Relaxed structures from a DFT study of these cases:
- MoO2Cl2 adsorbed on a full inhibitor layer of (dimethylamino)trimethylsilane (bound by SiMe3(NMe2) → SiC5H14N* + ½ H2; 2.0 per nm²), less one molecule per cell, on bare Mo(110)
- the reaction MoO2Cl2 → MoO2Cl* + Cl* at a full inhibitor layer of (dimethylamino)trimethylsilane (bound by SiMe3(NMe2) → SiC5H14N* + ½ H2; 2.0 per nm²), less one molecule per cell, on bare Mo(110)
- the reaction MoO2Cl2 → MoO2Cl* + Cl* at a full inhibitor layer of (dimethylamino)trimethylsilane (bound by SiMe3(NMe2) → SiC5H14N* + ½ H2; 2.0 per nm²) on bare Mo(110)
- MoO2Cl2 adsorbed on a full inhibitor layer of (dimethylamino)trimethylsilane (bound by SiMe3(NMe2) → SiC5H14N* + ½ H2; 2.0 per nm²) on bare Mo(110)

They can include metastable forms and reference structures, such as a clean host or a free molecule. Learned potentials proposed many of the starting structures, and made any amorphous part.

A slab (C10Cl2H28Mo89N2O2Si2), relaxed in r2SCAN+rVV10 with the first 44 atoms held:
135
Lattice="12.9631 0 0 -6.1003 11.8623 0 0 0 25" pbc="T T F"
Mo 6.482 0 6
Mo 9.15 0.539 6
Mo 11.819 1.078 6
Mo 1.525 1.618 6
Mo 4.194 2.157 6
Mo 6.863 2.696 6
Mo 9.532 3.235 6
Mo -0.762 3.774 6
Mo 1.906 4.314 6
Mo 4.575 4.853 6
Mo 7.244 5.392 6
Mo -3.05 5.931 6
Mo -0.381 6.47 6
Mo 2.288 7.01 6
Mo 4.957 7.549 6
Mo 7.625 8.088 6
Mo -2.669 8.627 6
Mo 0 9.166 6
Mo 2.669 9.706 6
Mo 5.338 10.245 6
Mo -4.957 10.784 6
Mo -2.288 11.323 6
Mo 0 0 8.223
Mo 2.669 0.539 8.223
Mo 5.338 1.078 8.223
Mo 8.007 1.618 8.223
Mo 10.676 2.157 8.223
Mo 0.381 2.696 8.223
Mo 3.05 3.235 8.223
Mo 5.719 3.774 8.223
Mo 8.388 4.314 8.223
Mo -1.906 4.853 8.223
Mo 0.763 5.392 8.223
Mo 3.431 5.931 8.223
Mo 6.1 6.47 8.223
Mo 8.769 7.01 8.223
Mo -1.525 7.549 8.223
Mo 1.144 8.088 8.223
Mo 3.813 8.627 8.223
Mo 6.482 9.166 8.223
Mo -3.813 9.706 8.223
Mo -1.144 10.245 8.223
Mo 1.525 10.784 8.223
Mo 4.194 11.323 8.223
Mo 9.111 0.558 10.425
Mo 11.818 1.091 10.444
Mo 4.182 2.125 10.445
Mo -0.745 3.769 10.435
Mo 4.572 4.833 10.444
Mo 4.982 7.533 10.425
Mo 7.615 8.112 10.435
Mo 6.472 0.012 10.456
Mo 1.537 1.618 10.463
Mo 6.868 2.715 10.476
Mo 9.541 3.242 10.461
Mo 1.894 4.31 10.451
Mo 7.256 5.395 10.47
Mo 9.895 5.93 10.47
Mo -0.391 6.472 10.468
Mo 2.278 7.013 10.462
Mo -2.675 8.624 10.473
Mo 0.019 9.173 10.489
Mo 2.681 9.704 10.472
Mo 5.337 10.22 10.463
Mo -4.946 10.796 10.471
Mo -2.282 11.31 10.457
Mo 6.119 6.457 12.535
Mo 0.024 0.063 12.572
Mo 5.334 1.011 12.581
Mo 8.055 1.658 12.58
Mo 10.69 2.231 12.604
Mo 0.372 2.701 12.631
Mo 3.039 3.275 12.578
Mo 5.697 3.779 12.575
Mo -1.952 4.855 12.585
Mo 0.809 5.398 12.623
Mo 3.477 5.916 12.572
Mo 8.783 6.984 12.606
Mo -1.505 7.588 12.646
Mo 3.828 8.449 12.637
Mo -3.845 9.711 12.591
Mo -1.186 10.192 12.59
Mo 4.215 11.443 12.633
Mo 1.119 8.036 12.678
Mo 6.454 9.243 12.681
Mo 1.556 10.751 12.691
Mo 2.631 0.56 12.766
Mo 8.322 4.279 12.78
O 2.266 9.194 14.038
C -2.677 6.423 14.323
O 5.208 8.82 14.295
C 1.514 3.551 14.396
H 2.646 3.732 14.505
H -2.06 5.474 14.527
Cl 6.937 0.567 14.571
Mo 3.915 10.207 14.614
H 1.129 4.495 14.85
H -2.012 7.196 14.794
N 2.378 0.756 15.191
N 8.363 4.377 15.167
H 6.308 4.905 15.325
H 6.772 7.232 15.282
H 12.033 1.249 15.395
H 4.263 1.71 15.431
H 8.889 2.329 15.397
H 6.651 3.167 15.426
H 10.258 3.439 15.395
H -3.742 10.518 15.409
H -5.353 11.252 15.356
H -1.792 11.805 15.422
Si 8.99 6.024 15.625
Si 1.385 2.212 15.705
C 9.23 3.308 15.736
C 7.002 4.161 15.716
C -4.337 11.381 15.731
C 3.745 0.811 15.768
C 7.603 7.214 15.987
H 8.012 8.229 15.998
C -0.345 1.731 16.18
H -0.864 2.656 16.454
Cl 3.771 11.417 16.593
H 9.205 3.325 16.832
H 7.007 4.212 16.815
H -4.355 11.398 16.831
H 3.714 0.796 16.864
H 7.205 7.005 16.987
H -0.355 1.083 17.06
H 3.165 3.297 17.115
H -2.141 5.272 17.177
C 2.158 2.906 17.27
C 9.916 5.876 17.252
H 1.533 3.735 17.612
H -2.747 6.881 17.563
H 2.196 2.174 18.081
H 9.295 5.463 18.051
